Relaxed structures: Ge/Al0.4375Ga0.5625As0.375P0.625 on GaAs(110)

Each layer is strained to the substrate's lattice, and an alloy is one quasirandom cell.

Bulk Al0.4375Ga0.5625As0.375P0.625, strained in its (110) plane (7 Al, 6 As, 9 Ga and 10 P atoms), relaxed in r2SCAN+rVV10:
32
Lattice="7.9917 0 0 0 11.302 0 0 0 7.7271" pbc="T T T"
P 5.978 4.228 0.95
Ga 3.995 5.6 0.923
P 2.013 9.922 0.949
P 5.979 9.925 0.947
Ga 0.001 11.268 0.921
Ga 3.995 0.011 0.965
P 2.015 4.227 0.95
Al 0.002 5.55 0.965
Ga 2.001 8.503 2.849
Ga 5.991 8.506 2.849
As 0.002 1.447 2.886
P 3.995 1.446 2.883
Ga 2.051 2.848 2.888
Ga 5.941 2.847 2.887
As 0 7.056 2.885
As 3.996 7.056 2.89
Ga 3.995 0.081 4.829
P 2.012 4.224 4.845
P 5.98 4.225 4.846
Al 0.002 5.566 4.83
As 2.011 9.925 4.842
As 5.979 9.924 4.846
Al 7.989 0.037 4.882
Al 3.994 5.605 4.876
P 3.996 1.446 6.777
P 0 1.45 6.779
Al 2.003 2.798 6.77
Al 5.988 2.799 6.77
P 3.998 7.048 6.772
As 7.99 7.055 6.773
Ga 2.052 8.454 6.804
Al 5.941 8.453 6.806

A superlattice of the two layers (14 Al, 12 As, 18 Ga, 64 Ge and 20 P atoms), relaxed in r2SCAN:
128
Lattice="7.9917 0 0 0 11.302 0 0 0 31.4416" pbc="T T T"
Ge 5.984 9.92 0.949
Ge 7.988 0.043 0.998
Ge 4.001 0.062 0.996
Ge 2.003 4.253 0.96
Ge 5.989 4.254 0.958
Ge 3.995 5.686 1.029
Ge 2.008 9.928 0.963
Ge 0.001 5.657 1.072
Ge 0.002 1.509 2.977
Ge 3.994 1.513 2.984
Ge 2.001 2.929 3.008
Ge 5.991 2.927 3.005
Ge 3.998 7.173 2.982
Ge 7.989 7.17 2.998
Ge 1.998 8.588 3.01
Ge 5.994 8.596 3.007
Ge 0 0.091 4.982
Ge 3.996 0.088 4.983
Ge 1.997 4.33 5.009
Ge 5.995 4.328 5.008
Ge -0.001 5.748 4.994
Ge 3.996 5.744 4.98
Ge 1.997 9.979 5.015
Ge 5.994 9.979 5.016
Ge 0 1.503 6.984
Ge 3.995 1.503 6.986
Ge 1.998 2.918 7.008
Ge 5.993 2.917 7.007
Ge -0.001 7.153 6.996
Ge 3.996 7.151 6.986
Ge 1.998 8.566 7.012
Ge 5.993 8.567 7.013
Ge 0 0.092 8.985
Ge 3.996 0.094 8.991
Ge 1.998 4.326 9.012
Ge 5.993 4.326 9.012
Ge 0 5.74 8.991
Ge 3.996 5.74 8.986
Ge 1.999 9.979 9.012
Ge 5.993 9.98 9.013
Ge 0 1.503 10.982
Ge 3.996 1.505 10.992
Ge 1.997 2.919 11.02
Ge 5.995 2.919 11.02
Ge 0 7.153 10.982
Ge 3.996 7.152 10.981
Ge 1.998 8.567 11.015
Ge 5.993 8.567 11.015
Ge 0 0.104 12.981
Ge 3.996 0.101 12.993
Ge 1.994 4.341 13.025
Ge 5.998 4.34 13.025
Ge 0 5.77 12.99
Ge 3.996 5.757 12.984
Ge 1.998 9.987 13.019
Ge 5.994 9.987 13.019
Ge 0 1.435 15.026
Ge 3.996 1.436 15.038
Ge 2 2.86 14.998
Ge 5.992 2.861 14.998
Ge 0 7.091 15.042
Ge 3.996 7.102 15.02
Ge 1.996 8.527 14.998
Ge 5.996 8.527 14.998
Al 0 5.508 16.929
Ga 3.996 5.551 16.9
Ga 0 11.203 16.924
P 2.014 4.18 16.961
P 5.978 4.18 16.961
P 2.004 9.856 16.959
P 5.988 9.856 16.959
Ga 3.996 11.24 16.97
Ga 2.002 8.4 18.832
Ga 5.99 8.402 18.832
As 0.001 1.368 18.896
P 3.996 1.361 18.893
Ga 2.05 2.756 18.875
Ga 5.943 2.756 18.876
As 0 6.965 18.885
As 3.996 6.963 18.9
Ga 3.996 0.002 20.829
P 2.013 4.143 20.827
P 5.979 4.145 20.828
Al 0.002 5.478 20.824
As 2.01 9.847 20.813
As 5.979 9.846 20.818
Al 3.995 5.52 20.877
Al 7.989 11.259 20.879
Al 2.003 2.717 22.747
Al 5.989 2.718 22.748
P 0 1.37 22.775
P 3.996 1.368 22.771
P 3.999 6.969 22.765
As 7.99 6.975 22.76
Ga 2.052 8.372 22.773
Al 5.943 8.373 22.776
P 2.013 4.149 24.645
P 5.98 4.151 24.645
Ga 3.995 5.52 24.642
P 2.013 9.838 24.644
P 5.979 9.842 24.64
Ga 0.001 11.184 24.637
Al 0.002 5.473 24.68
Ga 3.995 11.228 24.674
Ga 2.001 8.421 26.543
Ga 5.991 8.422 26.539
As 0.002 1.361 26.604
P 3.996 1.361 26.588
Ga 2.051 2.76 26.569
Ga 5.942 2.761 26.57
As 0.001 6.974 26.609
As 3.996 6.975 26.613
P 2.014 4.133 28.513
P 5.978 4.137 28.514
Al 0.003 5.456 28.54
As 2.011 9.836 28.529
As 5.978 9.838 28.528
Ga 3.993 11.289 28.531
Al 3.993 5.502 28.59
Al 7.991 11.239 28.595
Al 1.999 2.739 30.444
Al 5.992 2.74 30.443
P -0.001 1.386 30.476
P 3.996 1.391 30.458
As 0.005 6.987 30.459
P 3.989 6.969 30.476
Ga 2.055 8.391 30.509
Al 5.936 8.365 30.479
